Relaxed crystal structures

TiGa (P4/mmm), relaxed in r2SCAN+rVV10:
{"group": "P4/mmm", "cell": {"a": 2.786, "c": 3.939}, "sites": [["Ti", "1a", 0, 0, 0], ["Ga", "1d", 0.5, 0.5, 0.5]]}

TiPtGa (P63/mmc), relaxed in r2SCAN+rVV10:
{"group": "P6_3/mmc", "cell": {"a": 4.357, "c": 5.515}, "sites": [["Ti", "2a", 0, 0, 0], ["Ga", "2c", "1/3", "2/3", 0.25], ["Pt", "2d", "1/3", "2/3", 0.75]]}

TiGa3 (I4/mmm), relaxed in r2SCAN+rVV10:
{"group": "I4/mmm", "cell": {"a": 3.749, "c": 8.698}, "sites": [["Ti", "2a", 0, 0, 0], ["Ga", "2b", 0, 0, 0.5], ["Ga", "4d", 0, 0.5, 0.25]]}

Ti2GaO (P63/mmc), relaxed in r2SCAN+rVV10:
{"group": "P6_3/mmc", "cell": {"a": 2.899, "c": 13.849}, "sites": [["Ti", "4f", "1/3", "2/3", 0.0946], ["Ga", "2d", "1/3", "2/3", 0.75], ["O", "2a", 0, 0, 0]]}

Ti3Ag7Ga2 (P4/mmm), relaxed in r2SCAN+rVV10:
{"group": "P4/mmm", "cell": {"a": 2.847, "c": 24.184}, "sites": [["Ti", "1a", 0, 0, 0], ["Ga", "2h", 0.5, 0.5, 0.0793], ["Ti", "2g", 0, 0, 0.1559], ["Ag", "2h", 0.5, 0.5, 0.2424], ["Ag", "2g", 0, 0, 0.3288], ["Ag", "2h", 0.5, 0.5, 0.4143], ["Ag", "1b", 0, 0, 0.5]]}

Ti4Ag7Ga5 (P4/mmm), relaxed in r2SCAN+rVV10:
{"group": "P4/mmm", "cell": {"a": 2.835, "c": 31.869}, "sites": [["Ga", "1a", 0, 0, 0], ["Ti", "2h", 0.5, 0.5, 0.0608], ["Ga", "2g", 0, 0, 0.1212], ["Ti", "2h", 0.5, 0.5, 0.182], ["Ga", "2g", 0, 0, 0.2411], ["Ag", "2h", 0.5, 0.5, 0.303], ["Ag", "2g", 0, 0, 0.3692], ["Ag", "2h", 0.5, 0.5, 0.4347], ["Ag", "1b", 0, 0, 0.5]]}

Ti4Cd9Ga3 (P4/mmm), relaxed in r2SCAN+rVV10:
{"group": "P4/mmm", "cell": {"a": 2.94, "c": 33.959}, "sites": [["Ga", "1a", 0, 0, 0], ["Ti", "2h", 0.5, 0.5, 0.0548], ["Ga", "2g", 0, 0, 0.1095], ["Ti", "2h", 0.5, 0.5, 0.1627], ["Cd", "2g", 0, 0, 0.2267], ["Cd", "2h", 0.5, 0.5, 0.2944], ["Cd", "2g", 0, 0, 0.3625], ["Cd", "2h", 0.5, 0.5, 0.4311], ["Cd", "1b", 0, 0, 0.5]]}

Ti2Ga4Te (P4/nmm), relaxed in r2SCAN+rVV10:
{"group": "P4/nmm", "origin": 2, "cell": {"a": 3.736, "c": 17.078}, "sites": [["Ga", "2a", 0.75, 0.25, 0], ["Ti", "2c", 0.25, 0.25, 0.127], ["Ga", "2c", 0.25, 0.25, 0.8693], ["Ga", "4f", 0.75, 0.25, 0.2565], ["Ti", "2c", 0.25, 0.25, 0.6209], ["Te", "2c", 0.25, 0.25, 0.4352]]}

Ti4Ag7Zn2Ga3 (P4/mmm), relaxed in r2SCAN+rVV10:
{"group": "P4/mmm", "cell": {"a": 2.819, "c": 31.964}, "sites": [["Ga", "1a", 0, 0, 0], ["Ti", "2h", 0.5, 0.5, 0.0614], ["Ga", "2g", 0, 0, 0.1221], ["Ti", "2h", 0.5, 0.5, 0.1824], ["Zn", "2g", 0, 0, 0.243], ["Ag", "2h", 0.5, 0.5, 0.3022], ["Ag", "2g", 0, 0, 0.3683], ["Ag", "2h", 0.5, 0.5, 0.4341], ["Ag", "1b", 0, 0, 0.5]]}

Ti4Ag9Ga3 (P4/mmm), relaxed in r2SCAN+rVV10:
{"group": "P4/mmm", "cell": {"a": 2.839, "c": 32.408}, "sites": [["Ga", "1a", 0, 0, 0], ["Ti", "2h", 0.5, 0.5, 0.0599], ["Ga", "2g", 0, 0, 0.1192], ["Ti", "2h", 0.5, 0.5, 0.178], ["Ag", "2g", 0, 0, 0.2425], ["Ag", "2h", 0.5, 0.5, 0.3072], ["Ag", "2g", 0, 0, 0.3714], ["Ag", "2h", 0.5, 0.5, 0.4356], ["Ag", "1b", 0, 0, 0.5]]}

Ti2Ga3 (P4/m), relaxed in r2SCAN+rVV10:
{"group": "P4/m", "cell": {"a": 6.218, "c": 3.965}, "sites": [["Ga", "1a", 0, 0, 0], ["Ti", "4j", 0.3732, 0.1963, 0], ["Ga", "1d", 0.5, 0.5, 0.5], ["Ga", "4k", 0.1039, 0.3168, 0.5]]}
